Relaxed surfaces of HfWRe2N6 (Cmcm)

Miller indices refer to the conventional cell with roughly a = 8.5 Å, b = 4.9 Å, c = 10.9 Å. A slab's termination, or an adsorbate's site, needn't be the most stable one. Unless it was free, the lattice is the bulk crystal's, which may come from another functional.

A (001) slab (4 Hf, 24 N, 8 Re and 4 W atoms), relaxed in r2SCAN:
40
Lattice="4.9158 0 0 0 8.4794 0 0 0 25.8679" pbc="T T F"
Hf 0.041 0 7.816
N 1.651 0 8.949
N 4.13 1.4 8.927
N 4.13 7.08 8.927
N 1.648 2.806 8.99
N 4.065 4.24 8.982
N 1.648 5.673 8.99
Re 0.858 1.452 10.249
Re 3.274 2.835 10.176
W 0.805 4.24 10.178
Re 3.274 5.645 10.176
Re 0.858 7.028 10.249
W 3.269 0 10.254
N 1.632 0 11.503
N 4.116 1.409 11.472
N 1.668 2.849 11.479
N 4.067 4.24 11.459
N 1.668 5.63 11.479
N 4.116 7.07 11.472
Hf 2.472 4.24 12.915
Hf 4.902 0 12.952
N 3.307 0 14.409
N 0.79 1.391 14.389
N 3.258 2.83 14.396
N 0.826 4.24 14.365
N 3.258 5.649 14.396
N 0.79 7.089 14.389
Re 1.6 2.788 15.618
W 4.105 4.24 15.613
Re 1.6 5.691 15.618
W 1.653 0 15.69
Re 4.099 1.405 15.692
Re 4.099 7.074 15.692
N 3.308 0 16.885
N 0.81 1.433 16.878
N 3.243 2.84 16.941
N 0.807 4.24 16.918
N 3.243 5.639 16.941
N 0.81 7.046 16.878
Hf 2.417 4.24 18.052

A (001) slab (2 Hf, 12 N, 4 Re and 2 W atoms), relaxed in r2SCAN with the first 10 atoms held:
20
Lattice="4.9007 0 0 2.4351 4.2528 0 0 0 24.4112" pbc="T T F"
N 0.812 1.389 10.02
N 3.246 2.855 10.021
N 5.727 4.238 10.02
Hf 0 0 11.477
N 1.609 0.014 12.935
N 4.09 1.398 12.934
N 6.524 2.864 12.935
Re 3.242 0.006 14.194
Re 5.72 1.443 14.194
W 3.264 2.823 14.194
N 0.844 1.397 7.586
N 3.243 2.86 7.59
N 5.704 4.214 7.586
W 4.078 1.419 8.695
Re 1.619 2.813 8.753
Re 4.09 4.246 8.753
N 1.602 0.011 15.493
N 4.084 1.409 15.491
N 6.53 2.868 15.493
Hf 4.892 0.016 16.709

A (112) slab (8 Hf, 48 N, 16 Re and 8 W atoms), relaxed in r2SCAN:
80
Lattice="4.9007 0 0 0.0304 13.8006 0 0 0 29.045" pbc="T T F"
N 0.816 9.123 7.465
Re 1.67 7.76 8.133
N 0.9 5.824 8.151
N 3.923 1.433 8.406
N 3.386 8.279 8.568
W 4.169 6.535 9.062
Re 3.403 13.76 9.135
N 3.309 4.651 9.235
N 4.14 11.759 9.205
Hf 4.849 9.7 9.364
N 1.641 0.559 9.549
Hf 2.526 2.712 9.593
N 0.827 7.654 9.876
Re 1.685 5.689 10.049
W 0.854 12.672 10.144
N 1.614 10.767 10.314
N 0.88 3.76 10.353
N 3.341 6.601 10.91
N 4.134 13.632 10.955
Re 3.254 11.71 11.147
Re 4.144 4.732 11.169
N 4.098 9.839 11.4
N 3.279 2.872 11.484
N 0.871 5.718 11.957
N 1.623 12.651 12.005
W 1.64 3.847 12.309
Re 0.839 10.76 12.251
N 1.645 8.886 12.605
N 0.819 1.975 12.684
Hf 2.448 6.862 12.834
N 3.279 4.855 13.047
N 4.111 11.768 13.022
Hf 0.036 13.769 12.963
W 3.288 9.904 13.328
Re 4.089 2.998 13.405
N 4.065 8.034 13.738
N 3.296 1.144 13.801
N 1.647 10.879 14.134
N 0.81 3.98 14.201
Re 0.801 9.037 14.487
Re 1.664 2.142 14.558
N 1.656 7.2 14.844
N 0.819 0.3 14.911
N 4.071 10.036 15.244
N 3.301 3.145 15.307
Re 3.277 8.181 15.64
W 4.078 1.275 15.717
N 4.087 6.324 15.998
N 3.285 13.212 16.023
Hf 2.46 11.211 16.082
Hf 0.018 4.317 16.211
N 0.82 2.294 16.44
N 1.646 9.205 16.361
W 0.825 7.333 16.736
Re 1.627 0.42 16.794
N 0.872 12.329 17.04
N 1.595 5.462 17.088
N 3.268 1.34 17.645
N 4.087 8.307 17.561
Re 3.223 6.448 17.876
Re 4.142 13.27 17.898
N 4.025 4.578 18.135
N 3.262 11.348 18.091
N 0.852 0.412 18.731
N 1.586 7.419 18.692
W 1.642 12.308 18.901
Re 0.78 5.49 18.996
N 1.638 3.525 19.169
Hf 4.841 8.467 19.452
N 0.825 10.62 19.496
Hf 2.517 1.479 19.681
N 4.057 6.529 19.81
N 3.257 13.221 19.84
Re 3.994 11.22 19.91
W 3.197 4.645 19.983
N 3.98 2.901 20.477
N 3.444 9.747 20.639
Re 0.796 3.42 20.912
N 1.565 5.355 20.894
N 1.65 2.056 21.58

A (314) slab (12 Hf, 72 N, 24 Re and 12 W atoms), relaxed in r2SCAN:
120
Lattice="8.5057 0 0 0.035 14.6347 0 0 0 25.3222" pbc="T T F"
N 4.198 0.558 6.379
Re 2.854 0.303 7.61
W 5.711 0.276 7.557
N 1.4 1.652 7.595
N 7.174 1.654 7.604
Re 0.029 0.211 7.694
N 2.881 12.974 7.844
N 5.74 12.978 7.819
N 0.039 12.705 7.852
N 0.028 8.266 8.093
Hf 0.024 3.23 8.207
N 5.623 8.164 8.226
N 2.909 8.283 8.306
Hf 0.059 10.552 8.339
N 1.314 5.122 8.402
N 7.168 5.067 8.416
N 4.281 5.356 8.413
W 2.779 6.555 8.803
Re 5.803 6.566 8.877
Re 8.451 6.674 8.861
W 1.483 13.17 9.307
Re 4.293 13.212 9.293
Re 7.109 13.174 9.301
N 2.852 0.076 9.614
N 5.667 0.099 9.559
N 8.538 14.629 9.62
Hf 4.203 8.979 9.741
N 1.439 11.096 9.677
N 7.143 11.101 9.653
N 4.28 11.154 9.657
Hf 4.238 1.627 10.101
N 0.019 3.251 10.244
N 2.871 3.276 10.245
N 5.646 3.266 10.265
N 1.412 6.811 10.289
N 4.262 6.884 10.27
N 7.103 6.825 10.353
Re 1.44 4.737 10.514
W 7.082 4.719 10.541
Re 4.265 4.796 10.5
Re 2.861 11.53 11.118
W 5.705 11.527 11.114
Re 0.031 11.484 11.166
N 1.428 12.98 11.38
N 4.281 13.003 11.371
N 7.144 12.987 11.364
N 2.912 9.512 11.489
N 5.657 9.511 11.5
N 0.025 9.45 11.551
Hf 0.035 14.585 11.796
Hf 0.043 7.242 11.876
N 0.018 5.094 11.975
N 2.841 5.132 11.955
N 5.67 5.107 11.981
N 4.253 1.64 12.132
N 7.116 1.608 12.145
N 1.386 1.609 12.153
W 2.803 3.119 12.36
Re 5.699 3.105 12.364
Re 8.504 3.102 12.352
W 1.476 9.874 12.962
Re 4.281 9.892 12.97
Re 7.086 9.889 12.958
N 2.893 11.384 13.169
N 5.669 11.386 13.178
N 8.532 11.354 13.19
N 4.261 7.899 13.347
N 7.115 7.887 13.341
Hf 4.236 5.752 13.447
N 1.439 7.861 13.367
Hf 4.279 13.043 13.526
N 1.367 3.482 13.833
N 4.255 3.544 13.772
N 7.128 3.483 13.822
N 2.852 0.014 13.943
N 5.641 0.007 13.958
N 8.539 14.626 13.952
Re 1.418 1.464 14.204
Re 4.248 1.51 14.156
W 7.08 1.467 14.208
Re 8.519 8.198 14.822
Re 2.839 8.257 14.808
W 5.703 8.275 14.781
N 2.867 6.182 15.033
N 5.682 6.169 14.969
N 0.018 6.11 15.052
N 1.408 9.718 15.077
N 4.26 9.742 15.078
N 7.139 9.728 15.057
Hf 0.042 11.366 15.221
N 2.84 1.897 15.646
Hf 0.077 4.014 15.581
N 8.505 1.84 15.665
N 5.642 1.892 15.669
N 1.427 12.918 15.709
N 4.281 13 15.702
N 7.118 12.895 15.763
Re 8.527 14.416 16.029
W 2.831 14.458 16.015
Re 5.711 14.455 16.022
Re 6.982 6.427 16.445
Re 4.334 6.32 16.461
W 1.5 6.439 16.519
N 8.504 7.638 16.909
N 2.965 7.872 16.921
N 5.617 7.926 16.906
Hf 4.22 2.441 16.983
N 1.37 4.711 17.016
N 7.162 4.829 17.096
Hf 4.255 9.764 17.116
N 4.252 4.727 17.229
N 1.398 0.019 17.478
N 7.045 0.016 17.503
N 4.24 0.289 17.47
Re 4.251 12.783 17.628
N 2.879 11.341 17.728
N 5.611 11.34 17.718
Re 1.426 12.691 17.712
W 7.073 12.718 17.765
N 0.081 12.436 18.943

A (101) slab (8 Hf, 48 N, 16 Re and 8 W atoms), relaxed in r2SCAN with the first 32 atoms held:
80
Lattice="4.9158 0 0 0 13.7845 0 0 0 27.9238" pbc="T T F"
N 1.663 4.882 11.532
N 0.795 11.775 11.532
Hf 0 0 11.739
Hf 2.458 6.892 11.739
N 4.121 2.01 11.945
N 3.252 8.902 11.945
Re 3.295 3.869 12.281
Re 4.078 10.761 12.281
N 4.074 5.744 12.635
N 3.3 12.636 12.635
N 1.663 2.896 13.082
N 0.795 9.789 13.082
W 0.805 4.75 13.41
W 1.653 11.642 13.41
N 1.663 6.604 13.739
N 0.795 13.496 13.739
N 4.074 3.757 14.185
N 3.3 10.649 14.185
Re 3.295 5.631 14.539
Re 4.078 12.523 14.539
N 3.252 0.598 14.875
N 4.121 7.49 14.875
Hf 2.458 2.608 15.081
Hf 0 9.5 15.081
N 1.663 4.618 15.288
N 0.795 11.51 15.288
Re 0.838 6.477 15.624
Re 1.62 13.369 15.624
N 0.842 1.46 15.977
N 1.616 8.352 15.977
N 4.121 5.505 16.424
N 3.252 12.397 16.424
N 3.706 5.487 7.213
N 3.668 12.379 7.213
Re 3.259 0.102 8.06
N 4.187 2.098 8.143
Re 4.115 6.995 8.06
N 3.186 8.991 8.143
Hf 4.874 4.182 8.455
Hf 2.5 11.074 8.455
N 0.837 6.279 8.639
N 1.621 13.172 8.639
Re 0.882 1.159 9.029
Re 1.576 8.051 9.029
N 1.644 3.093 9.226
N 0.814 9.985 9.226
N 4.102 0.176 9.801
N 3.272 7.069 9.801
W 3.264 2.111 10.055
W 4.11 9.004 10.055
N 4.129 3.982 10.352
N 3.244 10.874 10.352
N 1.635 1.152 10.897
N 0.823 8.045 10.897
Re 0.85 3.025 11.188
Re 1.608 9.917 11.188
W 4.128 0.455 16.745
W 3.245 7.348 16.745
N 3.306 2.326 17.03
N 4.068 9.218 17.03
N 1.588 6.407 17.547
N 0.87 13.299 17.547
Re 1.659 1.408 17.876
Re 0.799 8.301 17.876
N 0.879 3.382 18.103
N 1.579 10.275 18.103
Hf 4.887 5.341 18.554
Hf 2.487 12.233 18.554
N 3.298 0.411 18.668
N 4.076 7.303 18.668
Re 4.141 2.244 18.847
Re 3.233 9.137 18.847
N 3.391 3.943 19.36
N 3.983 10.835 19.36
N 0.811 1.53 19.765
N 1.647 8.422 19.765
W 1.66 3.397 19.88
W 0.798 10.289 19.88
N 0.846 4.894 20.389
N 1.612 11.786 20.389

A (203) slab (8 Hf, 48 N, 16 Re and 8 W atoms), relaxed in r2SCAN with the first 33 atoms held:
80
Lattice="4.9158 0 0 2.4579 16.7298 0 0 0 25.6462" pbc="T T F"
N 4.121 1.519 10.723
N 6.532 14.453 10.793
Re 5.753 16.36 10.766
W 4.111 8.518 11.212
N 3.252 10.4 11.164
N 3.252 6.636 11.261
N 1.616 2.584 11.631
Re 0.838 0.676 11.659
N 4.121 15.517 11.702
Hf 4.916 13.507 11.901
Re 1.62 9.607 12.143
N 5.71 11.496 12.1
N 5.758 7.7 12.17
N 4.121 3.647 12.541
W 3.263 1.765 12.589
N 6.579 16.613 12.638
Re 4.078 10.653 13.036
N 3.3 12.56 13.008
N 3.252 8.764 13.079
Hf 2.458 6.753 13.278
N 1.616 0.946 13.548
Re 0.838 2.854 13.52
N 1.663 4.743 13.477
N 5.71 13.623 13.918
N 5.71 9.86 14.015
W 6.569 11.742 13.966
Re 3.295 3.899 14.413
N 4.074 5.807 14.385
N 4.121 2.011 14.456
Hf 0 0 14.655
N 3.3 10.923 14.925
Re 4.078 12.83 14.897
N 3.252 14.719 14.854
N 3.126 2.161 7.316
N 3.249 5.618 7.507
N 3.657 11.289 7.712
Re 3.828 3.716 7.863
N 4.178 14.935 7.927
Hf 2.544 0.269 7.969
Re 3.231 12.929 8.222
N 0.691 3.514 8.321
N 5.707 7.037 8.441
W 1.603 5.24 8.576
N 6.575 16.087 8.827
N 6.52 12.332 8.948
Re 5.789 14.139 8.958
Hf 2.517 10.273 9.238
N 3.233 8.255 9.306
Re 4.062 6.306 9.38
N 3.149 4.355 9.618
N 1.665 0.434 9.775
W 3.265 15.259 9.824
N 4.101 13.34 9.927
N 5.762 9.337 10.229
Re 1.6 7.412 10.281
N 5.677 5.536 10.424
Hf 4.903 3.565 10.559
N 1.625 6.818 15.274
N 1.667 3.064 15.384
W 0.803 4.957 15.353
N 5.629 15.911 15.607
Re 6.546 13.946 15.821
N 5.725 12.032 15.866
N 4.037 8.044 16.124
Hf 4.942 10.08 16.167
N 4.078 4.138 16.328
Re 3.264 6.076 16.289
W 4.083 15 16.656
N 3.268 13.197 16.753
N 0.718 0.02 16.862
Re 5.694 7.072 17.085
Hf 2.531 3.196 17.206
N 1.529 8.844 17.206
N 1.658 5.16 17.281
Re 6.318 16.506 17.361
N 5.742 14.614 17.703
W 3.253 8.407 17.846
N 3.144 1.313 17.912
N 4.091 6.51 18.123
N 4.078 9.971 18.052

A (113) slab (8 Hf, 48 N, 16 Re and 8 W atoms), relaxed in r2SCAN with the first 33 atoms held:
80
Lattice="4.9007 0 0 -2.4047 16.7598 0 0 0 25.6542" pbc="T T F"
N 0.857 4.194 10.721
Re 1.647 6.098 10.754
N 0.842 7.996 10.791
Hf 0.03 9.999 11
N -0.782 12.001 11.209
Re -1.586 13.9 11.246
N -0.796 15.804 11.279
N 3.278 3.125 11.631
Re 4.125 5.004 11.685
N 3.276 6.881 11.742
N 1.639 10.933 12.119
W 0.859 12.849 12.141
N 1.685 14.751 12.177
Hf 0 0 12.379
N 0.811 2.009 12.581
W 1.636 3.911 12.617
N 0.857 5.827 12.639
N -0.78 9.879 13.016
Re -1.629 11.756 13.072
N -0.782 13.635 13.126
N 3.292 0.956 13.479
Re 4.082 2.86 13.511
N 3.278 4.758 13.549
Hf 2.466 6.761 13.758
N 1.654 8.764 13.966
Re 0.849 10.662 14.004
N 1.639 12.566 14.036
Re 1.659 1.767 14.443
N -1.593 16.647 14.389
N 0.811 3.643 14.5
N -0.826 7.695 14.877
W 3.295 9.612 14.899
N -0.78 11.513 14.934
N -0.778 16.592 7.533
N 1.679 3.18 7.566
N 3.195 11.406 7.722
Re 0.825 1.701 7.904
N 3.32 7.948 7.936
Re -1.056 9.824 8.289
Hf 2.569 13.218 8.426
N 1.665 15.2 8.379
N 4.017 2.142 8.474
Re 3.25 0.349 8.585
N 0.759 9.925 8.588
N 0.879 6.488 8.878
Re 1.672 8.276 9.01
N -0.797 14.155 9.337
W -1.61 16.095 9.369
N 1.64 1.299 9.591
Hf 2.52 3.345 9.572
N 3.305 5.297 9.785
W -0.776 7.21 9.813
N 3.195 9.196 10.045
N 1.687 13.08 10.256
Re 0.829 14.966 10.304
N 4.057 0.07 10.402
Hf 0.031 13.553 15.119
N 0.784 15.538 15.222
W 4.05 0.664 15.378
N 3.293 2.593 15.414
N 1.623 6.565 15.748
Re 0.807 8.509 15.856
N 1.656 10.405 15.891
N -1.725 14.301 16.052
N 0.792 1.504 16.343
Re -0.807 16.296 16.287
Hf 0.07 3.527 16.428
Re 3.3 7.388 16.695
N 4.056 5.604 16.803
N -0.799 9.323 16.832
Re 1.622 15.228 17.048
N 3.24 0.257 17.227
N 0.689 13.51 17.297
W 0.852 6.173 17.495
Hf 2.552 10.296 17.712
N 1.716 8.194 17.774
W -1.103 13.731 17.842
N 1.304 4.481 17.858
N -1.658 15.644 18.151
N 3.122 12.106 18.401

A (312) slab (10 Hf, 60 N, 20 Re and 10 W atoms), relaxed in r2SCAN:
100
Lattice="8.5057 0 0 0.0175 11.9217 0 0 0 26.6227" pbc="T T F"
N 5.635 6.618 7.405
N 2.845 6.843 7.506
N 4.16 10.056 8.041
N 7.22 0.117 8.54
Re 5.792 5.323 8.542
W 2.737 5.363 8.513
N 4.255 4.019 8.572
Hf 4.177 7.981 8.642
N 1.326 3.647 8.68
N 7.099 3.657 8.666
Re 8.507 5.154 8.691
N 1.4 0.311 8.903
Hf 8.459 1.982 8.993
N 4.292 0.443 9.132
W 5.639 11.013 9.149
Re 2.851 10.844 9.22
Re 0.137 10.898 9.322
N 4.269 6.112 9.769
N 1.459 5.982 9.868
N 7.103 6.003 9.86
N 5.695 9.094 10.008
N 0.044 8.995 10.121
N 2.872 8.979 10.113
Re 4.255 4.198 10.678
Re 1.465 4.115 10.751
W 7.037 4.119 10.766
N 8.505 2.628 10.93
N 2.863 2.677 10.948
N 5.628 2.668 10.961
Hf 4.234 1.027 11.125
Hf 0.025 6.977 11.128
N 0.04 11.28 11.232
N 2.894 11.254 11.207
N 5.684 11.284 11.154
W 1.483 9.774 11.415
Re 4.297 9.751 11.398
Re 7.096 9.802 11.36
N 0.02 4.94 11.972
N 2.86 4.948 11.996
N 5.648 4.942 12.013
N 4.279 7.941 12.394
N 1.424 7.968 12.412
N 7.128 7.99 12.374
Re 8.505 3.128 12.948
W 2.819 3.138 12.992
Re 5.671 3.136 12.987
N 1.4 1.646 13.232
N 4.245 1.676 13.217
N 7.098 1.652 13.191
Hf 0 0 13.311
Hf 4.262 5.961 13.311
N 4.278 10.245 13.405
N 1.425 10.27 13.431
N 7.123 10.276 13.391
Re 2.852 8.786 13.636
W 5.704 8.784 13.631
Re 0.018 8.794 13.674
N 1.395 3.932 14.249
N 4.245 3.981 14.229
N 7.1 3.954 14.211
N 2.876 6.98 14.61
N 5.663 6.974 14.627
N 8.503 6.982 14.651
W 7.04 2.147 15.207
Re 4.226 2.17 15.225
Re 1.428 2.12 15.262
N 8.484 0.642 15.391
N 5.629 0.668 15.416
N 2.84 0.638 15.468
Hf 8.498 4.945 15.495
Hf 4.289 10.895 15.498
N 5.66 9.245 15.675
N 0.018 9.294 15.693
N 2.895 9.254 15.661
Re 4.268 7.724 15.945
W 1.486 7.803 15.857
Re 7.058 7.807 15.872
N 5.651 2.943 16.51
N 8.479 2.927 16.501
N 2.829 2.828 16.615
N 1.42 5.918 16.763
N 7.065 5.94 16.755
N 4.255 5.81 16.853
Re 8.386 1.023 17.3
Re 5.673 1.077 17.403
W 2.884 0.909 17.473
N 4.231 11.479 17.491
Hf 0.064 9.94 17.63
N 7.124 11.611 17.72
Re 0.016 6.767 17.932
N 7.197 8.275 17.942
Hf 4.346 3.941 17.981
N 1.425 8.265 17.957
Re 2.731 6.599 18.081
W 5.786 6.559 18.11
N 4.269 7.903 18.051
N 1.303 11.804 18.083
N 4.363 1.866 18.581
N 5.679 5.079 19.117
N 2.888 5.303 19.218

A (011) slab (10 Hf, 60 N, 20 Re and 10 W atoms), relaxed in r2SCAN:
100
Lattice="8.4794 0 0 0 11.928 0 0 0 26.6071" pbc="T T F"
N 1.407 1.239 7.45
N 7.073 1.239 7.45
N 0 9.837 8.047
Re 1.522 2.599 8.53
Re 6.958 2.599 8.53
N 0 3.932 8.55
W 4.24 2.782 8.649
N 2.876 4.278 8.657
N 5.604 4.278 8.657
Hf 0 11.882 8.679
N 2.875 7.694 8.789
N 5.604 7.694 8.789
Hf 4.24 6.013 8.982
N 0 7.558 9.051
Re 1.379 8.993 9.198
Re 7.1 8.993 9.198
W 4.24 9.005 9.278
N 0 1.85 9.768
N 2.838 1.979 9.874
N 5.641 1.979 9.874
N 1.41 10.893 10.062
N 4.24 10.923 10.107
N 7.069 10.893 10.062
W 0 3.793 10.649
Re 2.79 3.859 10.739
Re 5.689 3.859 10.739
N 1.385 5.317 10.935
N 7.094 5.317 10.935
N 4.24 5.354 10.909
Hf 0 6.961 11.067
Hf 4.24 1.007 11.159
N 1.399 8.638 11.183
N 4.24 8.626 11.199
N 7.08 8.638 11.183
Re 2.795 10.125 11.372
Re 5.684 10.125 11.372
W 0 10.161 11.408
N 4.24 3.041 11.969
N 1.389 3.05 11.995
N 7.09 3.05 11.995
N 0 0.036 12.414
N 2.83 11.92 12.387
N 5.65 11.92 12.387
W 4.24 4.868 12.941
Re 1.423 4.86 12.964
Re 7.056 4.86 12.964
N 0 6.315 13.177
N 2.834 6.35 13.215
N 5.646 6.35 13.215
Hf 0 2.026 13.304
Hf 4.24 7.99 13.304
N 2.834 9.63 13.392
N 5.646 9.63 13.392
N 0 9.665 13.431
Re 1.423 11.12 13.643
Re 7.056 11.12 13.643
W 4.24 11.112 13.666
N 0 4.016 14.193
N 2.83 4.06 14.22
N 5.65 4.06 14.22
N 1.389 1.002 14.612
N 4.24 1.011 14.638
N 7.09 1.002 14.612
W 0 5.819 15.199
Re 2.795 5.855 15.236
Re 5.684 5.855 15.236
Hf 4.24 3.044 15.448
N 1.399 7.342 15.424
N 7.08 7.342 15.424
N 4.24 7.354 15.408
Hf 0 9.019 15.54
N 4.24 10.626 15.698
N 1.385 10.663 15.672
N 7.094 10.663 15.672
Re 2.79 0.193 15.868
Re 5.689 0.193 15.868
W 0 0.259 15.958
N 1.41 5.087 16.545
N 4.24 5.057 16.501
N 7.069 5.087 16.545
N 2.838 2.073 16.734
N 5.641 2.073 16.734
N 0 2.202 16.839
W 4.24 6.975 17.329
Re 1.379 6.987 17.409
Re 7.1 6.987 17.409
N 0 8.422 17.556
Hf 4.24 9.966 17.625
N 2.875 8.286 17.818
N 5.604 8.286 17.818
Hf 0 4.098 17.928
W 4.24 1.27 17.958
N 2.876 11.702 17.95
N 5.604 11.702 17.95
N 0 0.12 18.058
Re 1.522 1.453 18.077
Re 6.958 1.453 18.077
N 0 6.143 18.56
N 1.407 2.813 19.157
N 7.073 2.813 19.157

A (203) slab (16 Hf, 96 N, 32 Re and 16 W atoms), relaxed in r2SCAN:
160
Lattice="4.9158 0 0 0 33.4597 0 0 0 26.1137" pbc="T T F"
N 0.795 0.532 7.519
N 0.812 30.536 7.603
N 1.774 5.761 7.708
N 4.216 22.376 7.803
W 1.632 32.101 7.818
N 1.657 9.194 7.91
N 4.089 25.8 7.998
N 1.226 14.849 8.181
N 3.232 1.903 8.349
Re 1.06 7.293 8.264
Hf 2.36 3.868 8.415
Re 3.516 23.928 8.359
N 0.692 18.448 8.462
Hf 4.786 20.5 8.492
N 3.361 31.673 8.458
Re 4.108 33.446 8.563
Re 1.633 16.477 8.749
N 4.201 7.06 8.75
N 4.117 10.6 8.841
N 1.737 23.718 8.829
N 1.641 27.228 8.937
W 3.299 8.797 8.982
W 0.824 25.441 9.079
Re 1.625 0.999 9.342
N 0.809 2.942 9.295
N 3.209 19.598 9.363
N 3.265 15.863 9.476
Re 3.997 17.661 9.51
Hf 4.854 30.402 9.488
N 0.844 32.476 9.533
N 1.686 11.814 9.707
Hf 2.399 13.837 9.668
Re 0.847 9.86 9.771
N 4.099 28.426 9.776
Re 3.278 26.504 9.877
N 1.744 7.909 10.021
N 4.19 24.55 10.118
N 3.214 4.024 10.235
W 4.084 2.13 10.274
N 0.742 20.675 10.296
N 3.264 0.267 10.368
W 1.606 18.774 10.359
N 0.771 16.859 10.472
Re 3.323 10.973 10.68
N 4.078 12.906 10.666
N 1.576 29.551 10.709
N 4.148 9.096 10.824
Re 0.832 27.634 10.765
N 1.662 25.753 10.929
Hf 4.898 7.107 10.965
Hf 2.428 23.788 11.067
N 0.829 1.304 11.23
Re 1.587 3.194 11.221
N 0.75 5.072 11.164
N 3.199 21.742 11.244
Re 4.023 19.872 11.297
N 3.255 17.982 11.363
N 1.674 10.19 11.638
W 0.815 12.058 11.605
N 1.677 13.954 11.605
N 4.093 30.62 11.608
N 4.105 26.867 11.74
W 3.241 28.744 11.668
N 3.219 2.362 12.137
Re 4.041 4.246 12.099
N 3.264 6.141 12.063
N 0.801 22.803 12.14
N 0.754 19.044 12.223
Re 1.578 20.915 12.175
Hf 2.418 0.284 12.362
Hf 4.902 17.033 12.475
N 4.084 11.251 12.576
Re 3.308 13.146 12.594
N 4.121 15.03 12.627
Re 0.81 29.866 12.61
N 1.635 31.761 12.568
N 1.591 27.96 12.655
W 1.612 5.326 13.017
N 0.747 7.203 12.957
N 3.214 23.877 13.039
N 0.756 3.443 13.075
W 4.07 21.994 13.097
N 3.205 20.117 13.157
N 1.663 12.29 13.487
Re 0.85 14.173 13.52
N 1.626 16.068 13.538
N 4.093 29.019 13.545
Re 3.267 30.913 13.504
N 4.049 32.819 13.458
Hf 2.445 10.286 13.638
Hf 4.876 27.036 13.752
Re 4.036 6.405 13.938
N 3.212 8.276 13.891
N 3.259 4.516 13.974
Re 1.583 23.074 14.014
N 0.761 24.958 13.977
N 0.806 21.178 14.051
N 1.647 0.453 14.373
W 0.783 32.035 14.446
N 4.134 13.366 14.509
W 3.273 15.262 14.508
N 4.132 17.13 14.476
N 1.635 30.16 14.506
Re 1.565 7.448 14.817
N 0.797 9.337 14.751
N 0.741 5.578 14.87
N 3.208 22.247 14.95
Re 4.045 24.125 14.893
N 3.287 26.016 14.884
Hf 4.886 3.532 15.046
Hf 2.44 20.213 15.149
N 4.12 1.566 15.184
N 1.69 18.224 15.29
Re 3.29 33.145 15.348
N 1.62 14.414 15.448
Re 0.865 16.347 15.434
N 4.034 31.229 15.405
N 3.229 10.461 15.642
N 0.806 27.053 15.746
N 3.2 6.645 15.818
W 4.064 8.546 15.754
W 1.626 25.189 15.839
N 0.756 23.296 15.879
N 1.732 2.77 15.996
N 4.202 19.41 16.092
Re 0.82 0.815 16.237
Re 3.305 17.46 16.343
N 1.641 32.354 16.337
Hf 4.857 13.483 16.446
N 4.144 15.506 16.406
Re 1.539 9.659 16.604
N 0.808 11.456 16.637
N 3.302 28.304 16.58
Hf 2.396 30.377 16.625
N 0.751 7.722 16.75
N 3.267 24.377 16.819
Re 4.083 26.321 16.772
W 3.281 1.879 17.035
W 0.841 18.522 17.131
N 4.099 0.091 17.177
N 4.195 3.602 17.284
N 1.66 16.72 17.273
Re 4.091 10.843 17.365
N 1.744 20.26 17.364
Hf 2.328 6.82 17.622
Re 1.65 27.333 17.55
N 3.15 8.872 17.652
Hf 4.818 23.452 17.699
N 0.903 29.107 17.656
Re 1.058 3.391 17.754
N 0.775 25.417 17.765
N 3.684 12.47 17.933
Re 3.518 20.027 17.85
N 1.631 1.519 18.116
N 4.115 18.126 18.204
N 1.758 4.944 18.311
W 4.09 28.679 18.295
N 4.232 21.559 18.406
N 3.27 30.243 18.51
N 3.253 26.788 18.595
